Relaxed structures from a DFT study of these cases:
- a 2-atom W cluster on Al(111)
- a single W adatom on Al(111)
- a 3-atom W cluster on Al(111)
- a 4-atom W cluster on Al(111)
- a 5-atom W cluster on Al(111)
- a 6-atom W cluster on Al(111)

They can include metastable forms and reference structures, such as a clean host or a free molecule. Learned potentials proposed many of the starting structures, and made any amorphous part.

A slab (Al64W, net moment 1.8 μB), relaxed in r2SCAN+rVV10 with the first 32 atoms held:
65
Lattice="11.284 0 0 5.642 9.7722 0 0 0 25.4" pbc="T T F"
Al 1.41 0.814 2
Al 4.232 0.814 2
Al 7.052 0.814 2
Al 9.874 0.814 2
Al 2.821 3.257 2
Al 5.642 3.257 2
Al 8.463 3.257 2
Al 11.284 3.257 2
Al 4.232 5.7 2
Al 7.052 5.7 2
Al 9.874 5.7 2
Al 12.694 5.7 2
Al 5.642 8.143 2
Al 8.463 8.143 2
Al 11.284 8.143 2
Al 14.105 8.143 2
Al 2.821 1.629 4.303
Al 5.642 1.629 4.303
Al 8.463 1.629 4.303
Al 11.284 1.629 4.303
Al 4.232 4.072 4.303
Al 7.052 4.072 4.303
Al 9.874 4.072 4.303
Al 12.694 4.072 4.303
Al 5.642 6.515 4.303
Al 8.463 6.515 4.303
Al 11.284 6.515 4.303
Al 14.105 6.515 4.303
Al 7.052 8.958 4.303
Al 9.874 8.958 4.303
Al 12.694 8.958 4.303
Al 15.516 8.958 4.303
Al 0.01 0.018 6.578
Al 2.811 0.018 6.577
Al 5.646 0.018 6.61
Al 8.459 0.017 6.612
Al 7.053 2.406 6.626
Al 4.223 2.46 6.595
Al 9.883 2.459 6.595
Al 12.695 2.478 6.599
Al 5.649 4.865 6.593
Al 8.456 4.864 6.593
Al 11.295 4.926 6.638
Al 14.095 4.926 6.638
Al 4.264 7.309 6.555
Al 7.052 7.323 6.573
Al 9.841 7.308 6.554
Al 12.695 7.341 6.601
Al 11.021 8.142 8.797
Al 14.367 8.141 8.802
Al 4.175 0.846 8.907
Al 9.93 0.846 8.906
Al 1.411 0.853 8.906
Al 5.667 3.161 8.936
Al 8.439 3.161 8.936
Al 2.807 3.311 8.931
Al 11.298 3.311 8.931
Al 4.309 5.643 8.926
Al 7.053 5.645 8.914
Al 9.798 5.644 8.927
Al 5.725 8.138 8.884
Al 8.38 8.138 8.883
Al 12.695 5.823 9.107
Al 7.053 0.557 9.208
W 12.691 7.991 10.584

A slab (Al64W, net moment 1.3 μB), relaxed in r2SCAN+rVV10 with the first 32 atoms held:
65
Lattice="11.284 0 0 5.642 9.7722 0 0 0 25.4" pbc="T T F"
Al 1.41 0.814 2
Al 4.232 0.814 2
Al 7.052 0.814 2
Al 9.874 0.814 2
Al 2.821 3.257 2
Al 5.642 3.257 2
Al 8.463 3.257 2
Al 11.284 3.257 2
Al 4.232 5.7 2
Al 7.052 5.7 2
Al 9.874 5.7 2
Al 12.694 5.7 2
Al 5.642 8.143 2
Al 8.463 8.143 2
Al 11.284 8.143 2
Al 14.105 8.143 2
Al 2.821 1.629 4.303
Al 5.642 1.629 4.303
Al 8.463 1.629 4.303
Al 11.284 1.629 4.303
Al 4.232 4.072 4.303
Al 7.052 4.072 4.303
Al 9.874 4.072 4.303
Al 12.694 4.072 4.303
Al 5.642 6.515 4.303
Al 8.463 6.515 4.303
Al 11.284 6.515 4.303
Al 14.105 6.515 4.303
Al 7.052 8.958 4.303
Al 9.874 8.958 4.303
Al 12.694 8.958 4.303
Al 15.516 8.958 4.303
Al 2.842 0.095 6.514
Al 6.981 7.264 6.515
Al 11.273 0.007 6.576
Al 4.257 2.425 6.631
Al 7.056 2.441 6.603
Al 9.867 2.457 6.584
Al 12.687 2.467 6.58
Al 2.851 4.869 6.59
Al 5.671 4.873 6.631
Al 11.298 4.901 6.602
Al 9.873 7.329 6.598
Al 12.688 7.31 6.602
Al 15.491 7.324 6.58
Al 14.089 9.771 6.584
Al 8.464 4.916 6.669
Al 11.258 9.757 6.669
Al 8.132 8.335 8.533
Al 7.046 0.797 8.925
Al 9.834 0.837 8.89
Al 1.331 0.904 8.896
Al 2.915 3.145 8.943
Al 8.474 3.273 8.925
Al 11.31 3.25 8.897
Al 12.878 5.595 8.91
Al 4.377 5.677 8.942
Al 14.124 8.125 8.897
Al 5.524 8.169 8.896
Al 5.688 3.233 8.967
Al 10.037 5.617 8.986
Al 11.438 8.045 8.985
Al 4.193 0.488 9.292
Al 7.318 5.899 9.293
W 9.417 7.594 10.413

A slab (Al64W, net moment 0.7 μB), relaxed in RPBE with the first 32 atoms held:
65
Lattice="11.4993 0 0 5.7497 9.9587 0 0 0 25.8846" pbc="T T F"
Al 1.437 0.83 2.038
Al 4.313 0.83 2.038
Al 7.187 0.83 2.038
Al 10.062 0.83 2.038
Al 2.875 3.319 2.038
Al 5.75 3.319 2.038
Al 8.624 3.319 2.038
Al 11.499 3.319 2.038
Al 4.313 5.809 2.038
Al 7.187 5.809 2.038
Al 10.062 5.809 2.038
Al 12.936 5.809 2.038
Al 5.75 8.298 2.038
Al 8.625 8.298 2.038
Al 11.499 8.298 2.038
Al 14.374 8.298 2.038
Al 2.875 1.66 4.385
Al 5.75 1.66 4.385
Al 8.625 1.66 4.385
Al 11.499 1.66 4.385
Al 4.313 4.15 4.385
Al 7.187 4.15 4.385
Al 10.062 4.15 4.385
Al 12.936 4.15 4.385
Al 5.75 6.639 4.385
Al 8.625 6.639 4.385
Al 11.499 6.639 4.385
Al 14.374 6.639 4.385
Al 7.187 9.129 4.385
Al 10.062 9.129 4.385
Al 12.936 9.129 4.385
Al 15.812 9.129 4.385
Al 2.866 0.02 6.672
Al 5.76 0.011 6.734
Al 8.613 0.01 6.734
Al 11.508 0.02 6.673
Al 7.187 2.442 6.722
Al 4.302 2.505 6.694
Al 10.072 2.505 6.694
Al 12.937 2.531 6.695
Al 5.757 4.955 6.691
Al 8.617 4.955 6.691
Al 11.513 5.029 6.742
Al 14.36 5.029 6.742
Al 4.336 7.451 6.668
Al 7.187 7.462 6.666
Al 10.038 7.451 6.668
Al 12.937 7.485 6.729
Al 1.437 0.875 9.03
Al 4.254 0.866 9.037
Al 10.12 0.865 9.037
Al 7.187 5.746 9.045
Al 5.845 8.294 9.005
Al 8.529 8.294 9.005
Al 11.201 8.293 8.992
Al 14.673 8.292 8.994
Al 5.783 3.204 9.064
Al 8.591 3.204 9.064
Al 2.858 3.379 9.06
Al 11.516 3.379 9.06
Al 4.394 5.739 9.072
Al 9.981 5.74 9.072
Al 12.937 5.949 9.265
Al 7.187 0.5 9.417
W 12.936 8.106 10.729

A slab (Al64W), relaxed in PBEsol with the first 32 atoms held:
65
Lattice="11.3542 0 0 5.6771 9.833 0 0 0 25.558" pbc="T T F"
Al 1.419 0.819 2.012
Al 4.258 0.819 2.012
Al 7.096 0.819 2.012
Al 9.935 0.819 2.012
Al 2.838 3.277 2.012
Al 5.677 3.277 2.012
Al 8.516 3.277 2.012
Al 11.354 3.277 2.012
Al 4.258 5.735 2.012
Al 7.096 5.735 2.012
Al 9.935 5.735 2.012
Al 12.773 5.735 2.012
Al 5.677 8.194 2.012
Al 8.516 8.194 2.012
Al 11.354 8.194 2.012
Al 14.193 8.194 2.012
Al 2.838 1.639 4.33
Al 5.677 1.639 4.33
Al 8.516 1.639 4.33
Al 11.354 1.639 4.33
Al 4.258 4.097 4.33
Al 7.096 4.097 4.33
Al 9.935 4.097 4.33
Al 12.773 4.097 4.33
Al 5.677 6.556 4.33
Al 8.516 6.556 4.33
Al 11.354 6.556 4.33
Al 14.193 6.556 4.33
Al 7.096 9.014 4.33
Al 9.935 9.014 4.33
Al 12.773 9.014 4.33
Al 15.613 9.014 4.33
Al 0.01 0.018 6.603
Al 2.829 0.017 6.603
Al 5.685 0.016 6.646
Al 8.508 0.015 6.647
Al 4.244 2.472 6.624
Al 9.949 2.472 6.624
Al 12.773 2.495 6.624
Al 5.682 4.891 6.624
Al 8.511 4.891 6.624
Al 4.286 7.352 6.585
Al 7.096 7.365 6.594
Al 9.906 7.352 6.585
Al 12.774 7.392 6.627
Al 7.097 2.415 6.652
Al 11.366 4.963 6.67
Al 14.181 4.963 6.669
Al 11.073 8.183 8.85
Al 4.206 0.847 8.946
Al 9.986 0.846 8.945
Al 1.419 0.856 8.942
Al 5.766 8.182 8.911
Al 8.426 8.182 8.911
Al 14.473 8.183 8.852
Al 5.708 3.163 8.972
Al 8.485 3.164 8.972
Al 2.823 3.327 8.963
Al 11.369 3.327 8.963
Al 4.328 5.671 8.987
Al 7.097 5.67 8.953
Al 9.865 5.672 8.988
Al 12.774 5.861 9.119
Al 7.096 0.481 9.296
W 12.772 7.975 10.565

A slab (Al64W2, net moment 0.1 μB), relaxed in r2SCAN+rVV10 with the first 32 atoms held:
66
Lattice="11.284 0 0 5.642 9.7722 0 0 0 25.4" pbc="T T F"
Al 1.41 0.814 2
Al 4.232 0.814 2
Al 7.052 0.814 2
Al 9.874 0.814 2
Al 2.821 3.257 2
Al 5.642 3.257 2
Al 8.463 3.257 2
Al 11.284 3.257 2
Al 4.232 5.7 2
Al 7.052 5.7 2
Al 9.874 5.7 2
Al 12.694 5.7 2
Al 5.642 8.143 2
Al 8.463 8.143 2
Al 11.284 8.143 2
Al 14.105 8.143 2
Al 2.821 1.629 4.303
Al 5.642 1.629 4.303
Al 8.463 1.629 4.303
Al 11.284 1.629 4.303
Al 4.232 4.072 4.303
Al 7.052 4.072 4.303
Al 9.874 4.072 4.303
Al 12.694 4.072 4.303
Al 5.642 6.515 4.303
Al 8.463 6.515 4.303
Al 11.284 6.515 4.303
Al 14.105 6.515 4.303
Al 7.052 8.958 4.303
Al 9.874 8.958 4.303
Al 12.694 8.958 4.303
Al 15.516 8.958 4.303
Al 5.701 4.813 6.503
Al 14.049 4.854 6.484
Al 15.481 7.422 6.514
Al 2.81 0.004 6.596
Al 5.63 0.006 6.632
Al 11.268 0.012 6.606
Al 7.033 2.44 6.63
Al 9.869 2.435 6.614
Al 12.673 2.432 6.61
Al 4.262 2.46 6.649
Al 8.484 4.874 6.593
Al 11.274 4.877 6.616
Al 7.06 7.335 6.582
Al 9.883 7.328 6.601
Al 12.722 7.347 6.641
Al 14.067 9.764 6.634
Al 4.265 5.715 8.456
Al 1.383 0.799 8.923
Al 4.221 0.837 8.944
Al 9.79 0.756 8.941
Al 2.82 3.201 8.904
Al 8.452 3.248 8.929
Al 11.271 3.24 8.946
Al 7.101 5.662 8.867
Al 9.897 5.709 8.922
Al 12.691 5.745 8.94
Al 8.468 8.137 8.926
Al 5.626 8.162 8.923
Al 11.361 8.172 8.948
Al 6.987 0.919 9.015
Al 5.467 3.563 9.898
Al 14.396 7.723 10.118
W 3.295 5.081 10.681
W 5.315 6.216 10.719

A slab (Al64W2, net moment 0.1 μB), relaxed in r2SCAN+rVV10 with the first 32 atoms held:
66
Lattice="11.284 0 0 5.642 9.7722 0 0 0 25.4" pbc="T T F"
Al 1.41 0.814 2
Al 4.232 0.814 2
Al 7.052 0.814 2
Al 9.874 0.814 2
Al 2.821 3.257 2
Al 5.642 3.257 2
Al 8.463 3.257 2
Al 11.284 3.257 2
Al 4.232 5.7 2
Al 7.052 5.7 2
Al 9.874 5.7 2
Al 12.694 5.7 2
Al 5.642 8.143 2
Al 8.463 8.143 2
Al 11.284 8.143 2
Al 14.105 8.143 2
Al 2.821 1.629 4.303
Al 5.642 1.629 4.303
Al 8.463 1.629 4.303
Al 11.284 1.629 4.303
Al 4.232 4.072 4.303
Al 7.052 4.072 4.303
Al 9.874 4.072 4.303
Al 12.694 4.072 4.303
Al 5.642 6.515 4.303
Al 8.463 6.515 4.303
Al 11.284 6.515 4.303
Al 14.105 6.515 4.303
Al 7.052 8.958 4.303
Al 9.874 8.958 4.303
Al 12.694 8.958 4.303
Al 15.516 8.958 4.303
Al 8.499 0.092 6.516
Al 4.288 7.301 6.486
Al 12.633 7.256 6.501
Al 5.632 0.004 6.582
Al 11.259 0.019 6.639
Al 4.243 2.448 6.597
Al 9.911 2.434 6.633
Al 1.425 2.451 6.63
Al 7.068 2.456 6.608
Al 5.664 4.877 6.612
Al 8.467 4.876 6.614
Al 11.304 4.881 6.629
Al 14.077 4.906 6.649
Al 7.062 7.32 6.618
Al 9.851 7.315 6.593
Al 8.455 9.77 6.6
Al 14.062 8.154 8.458
Al 1.348 0.841 8.943
Al 4.226 0.807 8.927
Al 7.056 0.832 8.921
Al 5.668 3.247 8.925
Al 8.55 3.187 8.946
Al 2.833 3.287 8.944
Al 4.232 5.654 8.91
Al 7.065 5.683 8.948
Al 9.884 5.681 8.928
Al 8.44 8.146 8.923
Al 11.233 8.096 8.868
Al 5.643 8.197 8.941
Al 11.35 3.353 9.014
Al 12.873 6.01 9.922
Al 9.561 0.41 10.108
W 15.037 7.54 10.686
W 13.01 8.662 10.721

A slab (Al64W2), relaxed in RPBE with the first 32 atoms held:
66
Lattice="11.4993 0 0 5.7497 9.9587 0 0 0 25.8846" pbc="T T F"
Al 1.437 0.83 2.038
Al 4.313 0.83 2.038
Al 7.187 0.83 2.038
Al 10.062 0.83 2.038
Al 2.875 3.319 2.038
Al 5.75 3.319 2.038
Al 8.624 3.319 2.038
Al 11.499 3.319 2.038
Al 4.313 5.809 2.038
Al 7.187 5.809 2.038
Al 10.062 5.809 2.038
Al 12.936 5.809 2.038
Al 5.75 8.298 2.038
Al 8.625 8.298 2.038
Al 11.499 8.298 2.038
Al 14.374 8.298 2.038
Al 2.875 1.66 4.385
Al 5.75 1.66 4.385
Al 8.625 1.66 4.385
Al 11.499 1.66 4.385
Al 4.313 4.15 4.385
Al 7.187 4.15 4.385
Al 10.062 4.15 4.385
Al 12.936 4.15 4.385
Al 5.75 6.639 4.385
Al 8.625 6.639 4.385
Al 11.499 6.639 4.385
Al 14.374 6.639 4.385
Al 7.187 9.129 4.385
Al 10.062 9.129 4.385
Al 12.936 9.129 4.385
Al 15.812 9.129 4.385
Al 8.666 0.107 6.628
Al 4.375 7.437 6.591
Al 12.867 7.385 6.611
Al 5.74 0.004 6.686
Al 1.454 2.498 6.732
Al 4.324 2.499 6.699
Al 7.204 2.505 6.711
Al 5.773 4.97 6.714
Al 8.633 4.966 6.718
Al 11.524 4.973 6.742
Al 7.198 7.459 6.719
Al 10.037 7.455 6.697
Al 8.611 9.956 6.702
Al 11.463 0.021 6.755
Al 10.107 2.477 6.751
Al 14.341 5.006 6.763
Al 14.328 8.312 8.575
Al 11.448 8.25 9.013
Al 4.296 0.828 9.053
Al 7.189 0.85 9.063
Al 1.352 0.865 9.084
Al 8.723 3.238 9.089
Al 5.779 3.309 9.059
Al 2.884 3.358 9.082
Al 4.307 5.759 9.058
Al 7.206 5.787 9.081
Al 10.079 5.791 9.069
Al 8.599 8.305 9.057
Al 5.752 8.357 9.086
Al 11.573 3.427 9.155
Al 13.122 6.138 10.105
Al 9.746 0.417 10.262
W 15.319 7.696 10.826
W 13.272 8.833 10.866

A slab (Al64W2), relaxed in PBEsol with the first 32 atoms held:
66
Lattice="11.3542 0 0 5.6771 9.833 0 0 0 25.558" pbc="T T F"
Al 1.419 0.819 2.012
Al 4.258 0.819 2.012
Al 7.096 0.819 2.012
Al 9.935 0.819 2.012
Al 2.838 3.277 2.012
Al 5.677 3.277 2.012
Al 8.516 3.277 2.012
Al 11.354 3.277 2.012
Al 4.258 5.735 2.012
Al 7.096 5.735 2.012
Al 9.935 5.735 2.012
Al 12.773 5.735 2.012
Al 5.677 8.194 2.012
Al 8.516 8.194 2.012
Al 11.354 8.194 2.012
Al 14.193 8.194 2.012
Al 2.838 1.639 4.33
Al 5.677 1.639 4.33
Al 8.516 1.639 4.33
Al 11.354 1.639 4.33
Al 4.258 4.097 4.33
Al 7.096 4.097 4.33
Al 9.935 4.097 4.33
Al 12.773 4.097 4.33
Al 5.677 6.556 4.33
Al 8.516 6.556 4.33
Al 11.354 6.556 4.33
Al 14.193 6.556 4.33
Al 7.096 9.014 4.33
Al 9.935 9.014 4.33
Al 12.773 9.014 4.33
Al 15.613 9.014 4.33
Al 8.554 0.106 6.543
Al 4.321 7.342 6.508
Al 12.703 7.294 6.528
Al 5.667 0.005 6.608
Al 4.269 2.466 6.626
Al 7.112 2.474 6.635
Al 5.7 4.906 6.639
Al 8.524 4.904 6.646
Al 7.109 7.364 6.643
Al 9.91 7.36 6.621
Al 8.504 9.831 6.629
Al 11.321 0.02 6.677
Al 9.978 2.447 6.677
Al 1.435 2.465 6.66
Al 11.377 4.91 6.669
Al 14.16 4.941 6.685
Al 14.151 8.206 8.461
Al 7.097 0.839 8.949
Al 4.257 5.688 8.947
Al 11.305 8.149 8.902
Al 1.339 0.85 8.985
Al 4.246 0.815 8.959
Al 8.607 3.202 8.99
Al 2.846 3.313 8.985
Al 5.704 3.267 8.962
Al 7.112 5.716 8.983
Al 9.953 5.719 8.972
Al 5.683 8.244 8.972
Al 8.494 8.199 8.96
Al 11.422 3.376 9.059
Al 12.958 6.061 9.948
Al 9.633 0.413 10.093
W 15.129 7.6 10.684
W 13.109 8.726 10.72

A slab (Al64W3, net moment 0.6 μB), relaxed in r2SCAN+rVV10 with the first 32 atoms held:
67
Lattice="11.284 0 0 5.642 9.7722 0 0 0 25.4" pbc="T T F"
Al 1.41 0.814 2
Al 4.232 0.814 2
Al 7.052 0.814 2
Al 9.874 0.814 2
Al 2.821 3.257 2
Al 5.642 3.257 2
Al 8.463 3.257 2
Al 11.284 3.257 2
Al 4.232 5.7 2
Al 7.052 5.7 2
Al 9.874 5.7 2
Al 12.694 5.7 2
Al 5.642 8.143 2
Al 8.463 8.143 2
Al 11.284 8.143 2
Al 14.105 8.143 2
Al 2.821 1.629 4.303
Al 5.642 1.629 4.303
Al 8.463 1.629 4.303
Al 11.284 1.629 4.303
Al 4.232 4.072 4.303
Al 7.052 4.072 4.303
Al 9.874 4.072 4.303
Al 12.694 4.072 4.303
Al 5.642 6.515 4.303
Al 8.463 6.515 4.303
Al 11.284 6.515 4.303
Al 14.105 6.515 4.303
Al 7.052 8.958 4.303
Al 9.874 8.958 4.303
Al 12.694 8.958 4.303
Al 15.516 8.958 4.303
Al 7.027 2.402 6.526
Al 9.924 2.442 6.524
Al 8.441 4.93 6.522
Al 2.82 0.002 6.584
Al 5.656 0.022 6.626
Al 4.189 2.429 6.564
Al 12.669 2.444 6.625
Al 2.822 4.883 6.601
Al 5.664 4.926 6.602
Al 11.308 4.85 6.605
Al 4.231 7.33 6.6
Al 7.065 7.307 6.63
Al 12.692 7.328 6.602
Al 9.882 7.377 6.564
Al 5.675 9.743 6.565
Al 14.06 9.77 6.604
Al 8.467 3.262 8.62
Al 9.922 0.735 8.733
Al 5.548 3.251 8.729
Al 9.916 5.795 8.728
Al 1.409 0.818 8.927
Al 4.226 0.817 8.925
Al 2.749 3.26 8.926
Al 4.243 5.696 8.936
Al 12.683 5.69 8.938
Al 5.675 8.084 8.926
Al 8.463 8.158 8.928
Al 11.319 8.21 8.93
Al 14.097 8.152 8.939
Al 7.066 0.835 9.504
Al 11.251 3.266 9.503
Al 7.06 5.685 9.489
W 9.155 2.045 10.834
W 7.064 3.268 10.839
W 9.152 4.493 10.833

A slab (Al64W3), relaxed in RPBE with the first 32 atoms held:
67
Lattice="11.4993 0 0 5.7497 9.9587 0 0 0 25.8846" pbc="T T F"
Al 1.437 0.83 2.038
Al 4.313 0.83 2.038
Al 7.187 0.83 2.038
Al 10.062 0.83 2.038
Al 2.875 3.319 2.038
Al 5.75 3.319 2.038
Al 8.624 3.319 2.038
Al 11.499 3.319 2.038
Al 4.313 5.809 2.038
Al 7.187 5.809 2.038
Al 10.062 5.809 2.038
Al 12.936 5.809 2.038
Al 5.75 8.298 2.038
Al 8.625 8.298 2.038
Al 11.499 8.298 2.038
Al 14.374 8.298 2.038
Al 2.875 1.66 4.385
Al 5.75 1.66 4.385
Al 8.625 1.66 4.385
Al 11.499 1.66 4.385
Al 4.313 4.15 4.385
Al 7.187 4.15 4.385
Al 10.062 4.15 4.385
Al 12.936 4.15 4.385
Al 5.75 6.639 4.385
Al 8.625 6.639 4.385
Al 11.499 6.639 4.385
Al 14.374 6.639 4.385
Al 7.187 9.129 4.385
Al 10.062 9.129 4.385
Al 12.936 9.129 4.385
Al 15.812 9.129 4.385
Al 7.155 2.438 6.637
Al 10.123 2.488 6.638
Al 8.596 5.035 6.636
Al 2.874 0.001 6.693
Al 5.764 0.019 6.73
Al 8.575 0.003 6.718
Al 4.268 2.473 6.674
Al 12.913 2.493 6.73
Al 11.521 4.935 6.719
Al 5.777 5.021 6.718
Al 14.371 4.977 6.709
Al 7.196 7.448 6.731
Al 4.315 7.468 6.709
Al 10.069 7.517 6.675
Al 12.936 7.473 6.71
Al 5.786 9.929 6.675
Al 8.623 3.322 8.753
Al 10.112 0.753 8.884
Al 5.657 3.315 8.881
Al 10.105 5.894 8.882
Al 1.438 0.832 9.073
Al 4.312 0.829 9.072
Al 2.789 3.321 9.071
Al 4.324 5.799 9.083
Al 12.922 5.805 9.084
Al 5.791 8.227 9.07
Al 8.623 8.301 9.074
Al 14.377 8.315 9.084
Al 11.542 8.373 9.071
Al 7.2 0.831 9.734
Al 11.491 3.334 9.732
Al 7.178 5.801 9.729
W 9.336 2.103 11.003
W 7.207 3.315 11.005
W 9.32 4.555 11.003

A slab (Al64W3), relaxed in PBEsol with the first 32 atoms held:
67
Lattice="11.3542 0 0 5.6771 9.833 0 0 0 25.558" pbc="T T F"
Al 1.419 0.819 2.012
Al 4.258 0.819 2.012
Al 7.096 0.819 2.012
Al 9.935 0.819 2.012
Al 2.838 3.277 2.012
Al 5.677 3.277 2.012
Al 8.516 3.277 2.012
Al 11.354 3.277 2.012
Al 4.258 5.735 2.012
Al 7.096 5.735 2.012
Al 9.935 5.735 2.012
Al 12.773 5.735 2.012
Al 5.677 8.194 2.012
Al 8.516 8.194 2.012
Al 11.354 8.194 2.012
Al 14.193 8.194 2.012
Al 2.838 1.639 4.33
Al 5.677 1.639 4.33
Al 8.516 1.639 4.33
Al 11.354 1.639 4.33
Al 4.258 4.097 4.33
Al 7.096 4.097 4.33
Al 9.935 4.097 4.33
Al 12.773 4.097 4.33
Al 5.677 6.556 4.33
Al 8.516 6.556 4.33
Al 11.354 6.556 4.33
Al 14.193 6.556 4.33
Al 7.096 9.014 4.33
Al 9.935 9.014 4.33
Al 12.773 9.014 4.33
Al 15.613 9.014 4.33
Al 2.838 0.001 6.62
Al 8.466 0 6.638
Al 4.211 2.442 6.595
Al 7.064 2.41 6.554
Al 9.993 2.455 6.553
Al 2.838 4.914 6.634
Al 11.379 4.874 6.638
Al 5.703 4.959 6.637
Al 8.491 4.97 6.551
Al 4.258 7.376 6.634
Al 9.944 7.426 6.595
Al 12.771 7.375 6.635
Al 5.714 9.801 6.597
Al 5.691 0.021 6.658
Al 12.749 2.46 6.659
Al 7.107 7.354 6.662
Al 8.517 3.281 8.637
Al 9.984 0.742 8.769
Al 5.583 3.273 8.766
Al 9.977 5.826 8.765
Al 1.417 0.823 8.975
Al 4.256 0.822 8.973
Al 2.761 3.28 8.97
Al 4.272 5.729 8.984
Al 12.759 5.727 8.985
Al 5.713 8.131 8.97
Al 8.516 8.201 8.977
Al 14.19 8.209 8.985
Al 11.393 8.263 8.972
Al 7.11 0.838 9.572
Al 11.326 3.286 9.57
Al 7.102 5.721 9.562
W 9.209 2.069 10.852
W 7.115 3.285 10.856
W 9.206 4.505 10.851

A slab (Al64W4, net moment 0.7 μB), relaxed in r2SCAN+rVV10 with the first 32 atoms held:
68
Lattice="11.284 0 0 5.642 9.7722 0 0 0 25.4" pbc="T T F"
Al 1.41 0.814 2
Al 4.232 0.814 2
Al 7.052 0.814 2
Al 9.874 0.814 2
Al 2.821 3.257 2
Al 5.642 3.257 2
Al 8.463 3.257 2
Al 11.284 3.257 2
Al 4.232 5.7 2
Al 7.052 5.7 2
Al 9.874 5.7 2
Al 12.694 5.7 2
Al 5.642 8.143 2
Al 8.463 8.143 2
Al 11.284 8.143 2
Al 14.105 8.143 2
Al 2.821 1.629 4.303
Al 5.642 1.629 4.303
Al 8.463 1.629 4.303
Al 11.284 1.629 4.303
Al 4.232 4.072 4.303
Al 7.052 4.072 4.303
Al 9.874 4.072 4.303
Al 12.694 4.072 4.303
Al 5.642 6.515 4.303
Al 8.463 6.515 4.303
Al 11.284 6.515 4.303
Al 14.105 6.515 4.303
Al 7.052 8.958 4.303
Al 9.874 8.958 4.303
Al 12.694 8.958 4.303
Al 15.516 8.958 4.303
Al 1.438 2.408 6.518
Al 9.833 2.38 6.527
Al 2.859 4.875 6.534
Al 11.289 4.952 6.511
Al 8.477 0.007 6.642
Al 4.244 2.424 6.598
Al 7.014 2.424 6.582
Al 5.637 4.891 6.633
Al 8.456 4.907 6.578
Al 7.042 7.341 6.591
Al 15.51 7.34 6.643
Al 12.696 7.391 6.609
Al 11.287 9.749 6.616
Al 8.463 9.756 6.614
Al 11.263 0.022 6.687
Al 9.899 7.346 6.671
Al 11.206 3.339 8.551
Al 12.827 5.763 8.702
Al 2.812 3.138 8.838
Al 8.343 3.225 8.789
Al 4.276 0.713 8.928
Al 7.044 0.762 8.949
Al 7.02 5.704 8.93
Al 8.459 8.113 8.94
Al 1.438 0.744 9.002
Al 5.573 3.233 8.976
Al 4.272 5.719 9.032
Al 9.763 5.67 8.966
Al 5.637 8.183 8.965
Al 14.171 8.252 9.012
Al 11.294 8.007 9.288
Al 9.994 1.026 9.59
W 12.233 2.756 10.777
W 9.981 3.667 10.819
W 13.807 4.675 10.877
W 11.556 5.556 10.921

A slab (Al64W4, net moment 1.6 μB), relaxed in r2SCAN+rVV10 with the first 32 atoms held:
68
Lattice="11.284 0 0 5.642 9.7722 0 0 0 25.4" pbc="T T F"
Al 1.41 0.814 2
Al 4.232 0.814 2
Al 7.052 0.814 2
Al 9.874 0.814 2
Al 2.821 3.257 2
Al 5.642 3.257 2
Al 8.463 3.257 2
Al 11.284 3.257 2
Al 4.232 5.7 2
Al 7.052 5.7 2
Al 9.874 5.7 2
Al 12.694 5.7 2
Al 5.642 8.143 2
Al 8.463 8.143 2
Al 11.284 8.143 2
Al 14.105 8.143 2
Al 2.821 1.629 4.303
Al 5.642 1.629 4.303
Al 8.463 1.629 4.303
Al 11.284 1.629 4.303
Al 4.232 4.072 4.303
Al 7.052 4.072 4.303
Al 9.874 4.072 4.303
Al 12.694 4.072 4.303
Al 5.642 6.515 4.303
Al 8.463 6.515 4.303
Al 11.284 6.515 4.303
Al 14.105 6.515 4.303
Al 7.052 8.958 4.303
Al 9.874 8.958 4.303
Al 12.694 8.958 4.303
Al 15.516 8.958 4.303
Al 4.163 2.398 6.55
Al 5.595 4.879 6.498
Al 8.521 4.864 6.502
Al 8.452 0.035 6.635
Al 11.281 0.001 6.608
Al 7.08 2.439 6.601
Al 9.898 2.44 6.607
Al 12.687 2.434 6.614
Al 11.325 4.888 6.584
Al 14.09 4.89 6.601
Al 7.079 7.375 6.594
Al 9.862 7.381 6.633
Al 12.689 7.361 6.598
Al 15.506 7.369 6.589
Al 8.445 9.751 6.617
Al 5.649 0.036 6.657
Al 7.043 5.574 8.586
Al 5.441 3.216 8.677
Al 10.022 5.743 8.815
Al 1.406 0.782 8.934
Al 9.878 0.84 8.941
Al 11.333 3.254 8.931
Al 12.756 5.73 8.946
Al 4.206 5.822 8.853
Al 14.058 8.249 8.934
Al 4.137 0.716 8.977
Al 2.773 3.246 9.028
Al 8.625 3.332 8.953
Al 5.596 8.2 8.965
Al 11.28 8.217 8.972
Al 7.039 0.993 9.214
Al 8.342 7.926 9.506
W 6.765 3.458 10.826
W 8.328 5.389 10.802
W 6.034 6.247 10.823
W 4.517 4.304 10.919
